Relaxed structures: Pm-3m RuAl(110) on Fm-3m ErSb(100)

3 cells of RuAl(110) on 2 of ErSb(100), with [1-10] along [011]; the film is strained by +2.7% and −3.1% in the plane and +0.8% along its normal. The learned potential PET-MAD placed the film on the substrate, for up to three pairs of terminations. DFT then relaxed up to 6 Å on each side of the interface, with the rest of the substrate held and the rest of the film rigid, and the same atoms of each slab alone.

The interface (18 Al, 8 Er, 18 Ru and 8 Sb atoms), relaxed in r2SCAN+rVV10:
52
Lattice="4.3272 0 0 0 8.6544 0 0 0 35.84" pbc="T T F"
Sb 4.324 0.008 6.675
Sb 4.324 4.336 6.675
Er 2.159 2.173 6.941
Er 2.159 6.5 6.941
Er 4.326 0.006 9.852
Sb 2.162 2.171 9.937
Er 4.326 4.334 9.852
Sb 2.162 6.498 9.937
Sb 0.033 0.005 12.865
Er 2.196 2.166 12.987
Sb 0.032 4.333 12.974
Er 2.196 6.5 12.987
Er 0.065 0.004 15.84
Er 0.055 4.331 16.013
Sb 2.229 2.086 16.113
Sb 2.229 6.576 16.113
Ru 2.367 0.003 18.064
Ru 2.369 2.923 18.573
Ru 2.369 5.737 18.573
Al 0.199 1.467 18.655
Al 0.199 7.193 18.655
Al 0.202 4.33 18.87
Al 2.362 1.423 20.604
Al 2.362 7.237 20.603
Ru 0.197 0.003 20.697
Al 2.362 4.33 20.736
Ru 0.197 2.851 20.787
Ru 0.197 5.809 20.787
Ru 2.36 0.003 22.771
Ru 2.365 2.871 22.82
Ru 2.365 5.789 22.82
Al 0.201 1.425 22.857
Al 0.203 4.33 22.855
Al 0.201 7.235 22.857
Al 2.362 1.445 24.937
Al 2.362 4.33 24.937
Al 2.362 7.214 24.937
Ru 0.199 0.003 24.951
Ru 0.199 2.887 24.951
Ru 0.199 5.772 24.951
Ru 2.363 0.002 27.038
Ru 2.363 2.887 27.038
Ru 2.363 5.772 27.038
Al 0.199 1.444 27.059
Al 0.199 4.329 27.059
Al 0.199 7.214 27.059
Ru 0.198 0.003 29.143
Al 2.361 1.446 29.142
Ru 0.198 2.888 29.143
Al 2.361 4.331 29.142
Ru 0.198 5.772 29.143
Al 2.361 7.216 29.142

The strained slab of Pm-3m RuAl(110) alone (18 Al and 18 Ru atoms), relaxed in r2SCAN+rVV10:
36
Lattice="4.3272 0 0 0 8.6544 0 0 0 24" pbc="T T F"
Al 0.235 1.444 6.699
Al 0.235 4.328 6.699
Al 0.235 7.213 6.699
Ru 2.399 0.001 6.753
Ru 2.399 2.886 6.753
Ru 2.399 5.771 6.753
Ru 0.235 0.001 8.823
Ru 0.235 2.886 8.823
Ru 0.235 5.771 8.823
Al 2.399 1.443 8.85
Al 2.399 4.328 8.85
Al 2.399 7.213 8.85
Ru 2.399 0.001 10.945
Al 0.235 1.443 10.931
Ru 2.399 2.886 10.945
Al 0.235 4.328 10.931
Ru 2.399 5.771 10.945
Al 0.235 7.213 10.931
Al 2.397 1.443 13.048
Al 2.397 4.328 13.048
Al 2.397 7.213 13.048
Ru 0.235 0.001 13.062
Ru 0.235 2.886 13.062
Ru 0.235 5.771 13.062
Ru 2.398 0.001 15.149
Ru 2.398 2.886 15.149
Ru 2.398 5.77 15.149
Al 0.235 1.443 15.17
Al 0.235 4.328 15.17
Al 0.235 7.213 15.17
Ru 0.233 0.001 17.254
Al 2.397 1.445 17.254
Ru 0.233 2.886 17.254
Al 2.397 4.329 17.254
Ru 0.233 5.771 17.254
Al 2.397 7.214 17.254
